Relaxed structures: P63/mmc K3As(0001) on P3121 GaPO4(0001)

3 cells of K3As(0001) on 4 of GaPO4(0001), with [1-100] along [2-1-10]; the film is strained by −2.8% and −2.8% in the plane and +0.9% along its normal. The learned potential PET-MAD placed the film on the substrate, for up to three pairs of terminations. DFT then relaxed up to 6 Å on each side of the interface, with the rest of the substrate held and the rest of the film rigid, and the same atoms of each slab alone.

The interface (15 As, 24 Ga, 45 K, 96 O and 24 P atoms), relaxed in r2SCAN+rVV10:
204
Lattice="-4.8423 8.3872 0 -4.8423 -8.3872 0 0 0 60.48" pbc="T T F"
O -3.885 -2.095 7.075
O -1.464 2.099 7.075
O -6.316 2.332 7.329
O -3.895 6.525 7.329
Ga -7.645 3.088 8.344
Ga -5.223 7.281 8.344
O -4.115 -6.561 8.358
P -5.679 -6.438 8.374
O -6.507 -2.677 8.443
O -1.693 -2.368 8.358
P -3.258 -2.245 8.374
O -4.086 1.517 8.443
P -7.957 -2.513 8.534
P -5.536 1.681 8.534
O -3.637 -3.768 9.015
O -6.322 0.438 9
O -1.215 0.425 9.015
O -3.901 4.631 9
O -6.059 -5.518 9.56
O -8.521 -1.362 9.636
O -3.638 -1.324 9.56
O -6.099 2.831 9.636
Ga -5.096 -4.139 10.254
Ga -7.442 -0.014 10.345
Ga -2.675 0.055 10.254
Ga -5.021 4.179 10.345
O -6.072 -2.844 11.028
O -8.468 1.325 11.028
O -3.651 1.35 11.028
O -6.047 5.518 11.028
O -4.105 -4.752 11.732
O -1.684 -0.558 11.732
O -6.518 -0.537 11.826
O -4.097 3.657 11.826
P -3.514 -6.086 12.215
P -5.935 -1.893 12.215
P -1.093 -1.892 12.215
P -3.514 2.301 12.215
O -4.468 -1.696 12.608
O -6.889 2.497 12.608
O -2.047 2.497 12.608
O -4.468 6.691 12.608
O -4.245 -6.685 13.421
O -6.666 -2.492 13.421
O -1.823 -2.492 13.421
O -4.245 1.702 13.421
Ga -3.517 -2.295 14.054
Ga -5.938 1.898 14.054
Ga -1.096 1.898 14.054
Ga -3.517 6.092 14.054
O -4.194 -3.86 14.687
O -6.615 0.333 14.687
O -1.773 0.333 14.687
O -4.194 4.527 14.687
O -5.982 -5.366 15.5
O -8.403 -1.172 15.5
O -3.561 -1.172 15.5
O -5.982 3.021 15.5
P -5.078 -4.194 15.892
P -7.499 0 15.892
P -2.657 0 15.892
P -5.078 4.194 15.892
O -5.982 -3.021 16.285
O -8.403 1.172 16.285
O -3.561 1.172 16.285
O -5.982 5.366 16.285
O -4.194 -4.527 17.098
O -6.615 -0.333 17.098
O -1.773 -0.333 17.098
O -4.194 3.86 17.098
Ga -3.517 -6.092 17.731
Ga -5.938 -1.898 17.731
Ga -1.096 -1.898 17.731
Ga -3.517 2.295 17.731
O -4.245 -1.702 18.364
O -6.666 2.492 18.364
O -1.823 2.492 18.364
O -4.245 6.685 18.364
O -4.468 -6.691 19.177
O -6.889 -2.497 19.177
O -2.047 -2.497 19.177
O -4.468 1.696 19.177
P -3.514 -2.301 19.57
P -5.935 1.893 19.57
P -1.093 1.892 19.57
P -3.514 6.086 19.57
O -4.077 -3.67 19.962
O -6.498 0.524 19.962
O -1.656 0.524 19.962
O -4.077 4.718 19.962
O -6.089 -5.562 20.775
O -8.51 -1.369 20.775
O -3.668 -1.369 20.775
O -6.089 2.825 20.775
Ga -5.072 -4.194 21.408
Ga -7.493 0 21.408
Ga -2.65 0 21.408
Ga -5.072 4.194 21.408
O -6.089 -2.825 22.041
O -8.51 1.369 22.041
O -3.668 1.369 22.041
O -6.089 5.562 22.041
O -4.077 -4.718 22.854
O -6.499 -0.524 22.854
O -1.656 -0.524 22.854
O -4.077 3.67 22.854
P -5.881 -1.879 23.218
P -5.891 6.509 23.234
P -3.581 -6.11 23.286
P -3.558 2.285 23.267
O -4.389 -1.72 23.505
O -4.41 6.711 23.598
O -2.098 2.417 23.713
O -6.978 2.466 23.773
O -4.39 -6.725 24.444
O -6.552 -2.477 24.463
O -1.759 -2.43 24.472
O -4.341 1.72 24.451
Ga -8.268 -2.313 25.013
Ga -3.474 -2.187 25.015
Ga -5.975 1.946 25.209
Ga -1.177 1.955 25.22
O -4.182 4.519 25.595
O -3.884 -3.752 25.824
O -6.443 0.318 25.847
O -3.84 -0.712 26.004
O -6.035 -4.971 26.312
O -1.819 0.705 26.439
O -8.202 -1.304 26.536
O -5.938 3.093 26.693
P -4.937 -4.054 26.907
P -5.059 4.413 26.851
P -7.434 -0.021 26.968
P -3.169 0.165 27.048
O -5.922 5.583 27.16
O -5.667 -2.726 27.262
O -8.385 1.082 27.297
O -4.039 1.406 27.357
O -4.348 -4.667 28.141
O -4.166 4.041 28.085
K -0.387 -0.65 28.245
O -2.912 -0.572 28.338
O -6.67 -0.394 28.303
Ga -4.988 2.372 28.651
K -1.816 2.628 28.815
Ga -5.892 -1.972 28.922
K -2.622 -3.091 29.148
K -8.334 1.881 29.732
K -3.985 5.477 30.388
K -3.675 -0.126 30.765
As -5.416 2.571 30.926
As -5.574 -2.826 31.03
As -0.608 -0.178 31.439
K -7.167 -0.119 32.523
K -1.941 2.634 32.585
K -2.14 -2.895 32.71
K -5.387 -2.915 34.497
K -0.544 -0.119 34.497
K -5.386 2.676 34.497
K -3.775 -5.712 36.209
As -2.162 -2.92 36.211
As -7.004 -0.124 36.211
K -3.775 -0.121 36.209
As -2.162 2.671 36.211
K -3.775 5.471 36.209
K -5.39 -2.915 37.923
K -0.548 -0.119 37.923
K -5.39 2.676 37.923
K -2.162 -2.913 39.629
K -7.005 -0.117 39.629
K -2.162 2.678 39.629
K -3.776 -5.708 41.341
As -5.39 -2.913 41.343
K -3.776 -0.117 41.341
As -0.548 -0.117 41.343
As -5.39 2.678 41.343
K -3.776 5.475 41.341
K -2.161 -2.913 43.055
K -7.003 -0.117 43.055
K -2.161 2.679 43.055
K -5.387 -2.915 44.763
K -0.544 -0.119 44.763
K -5.386 2.676 44.763
K -3.775 -5.712 46.475
As -2.162 -2.92 46.477
As -7.004 -0.124 46.477
K -3.775 -0.121 46.475
As -2.162 2.671 46.477
K -3.775 5.471 46.475
K -5.39 -2.915 48.189
K -0.548 -0.119 48.189
K -5.39 2.676 48.189
K -2.162 -2.91 49.919
K -7.004 -0.114 49.919
K -2.162 2.681 49.919
As -5.386 -2.903 51.634
As -0.544 -0.108 51.634
As -5.386 2.688 51.634
K -3.772 -5.71 51.651
K -3.772 -0.119 51.651
K -3.772 5.473 51.651
K -2.159 -2.912 53.431
K -7.001 -0.117 53.431
K -2.159 2.679 53.431

The strained slab of P63/mmc K3As(0001) alone (15 As and 45 K atoms), relaxed in r2SCAN+rVV10:
60
Lattice="-4.8423 8.3872 0 -4.8423 -8.3872 0 0 0 38.4" pbc="T T F"
K -2.566 3.257 7.118
K -6.488 5.419 7.148
K -7.373 -0.625 7.163
K -3.865 -5.749 8.446
K -3.831 -0.138 8.384
As -5.548 -2.936 8.947
As -5.423 2.71 8.944
As -0.57 -0.244 8.957
K -3.845 5.433 9.902
K -2.101 2.406 10.542
K -2.489 -2.944 10.56
K -6.915 0.042 10.571
K -5.455 -2.957 12.349
K -0.613 -0.161 12.349
K -5.455 2.635 12.349
K -3.844 -5.753 14.06
As -2.231 -2.961 14.063
As -7.073 -0.166 14.063
K -3.844 -0.162 14.06
As -2.231 2.63 14.063
K -3.844 5.429 14.06
K -5.459 -2.957 15.775
K -0.617 -0.161 15.775
K -5.459 2.635 15.775
K -2.231 -2.955 17.481
K -7.073 -0.159 17.481
K -2.231 2.637 17.481
K -3.845 -5.749 19.193
As -5.459 -2.955 19.195
K -3.845 -0.158 19.193
As -0.617 -0.159 19.195
As -5.459 2.637 19.195
K -3.845 5.434 19.193
K -2.23 -2.954 20.907
K -7.072 -0.158 20.907
K -2.23 2.637 20.907
K -5.455 -2.957 22.615
K -0.613 -0.161 22.615
K -5.455 2.635 22.615
K -3.844 -5.753 24.326
As -2.231 -2.961 24.329
As -7.073 -0.166 24.329
K -3.844 -0.162 24.326
As -2.231 2.63 24.329
K -3.844 5.429 24.326
K -5.459 -2.957 26.041
K -0.617 -0.161 26.041
K -5.459 2.635 26.041
K -2.231 -2.951 27.771
K -7.073 -0.156 27.771
K -2.231 2.64 27.771
K -3.841 -5.752 29.503
As -5.455 -2.945 29.486
K -3.841 -0.16 29.503
As -0.613 -0.149 29.486
As -5.455 2.647 29.486
K -3.841 5.431 29.503
K -2.227 -2.954 31.282
K -7.07 -0.158 31.282
K -2.227 2.638 31.282
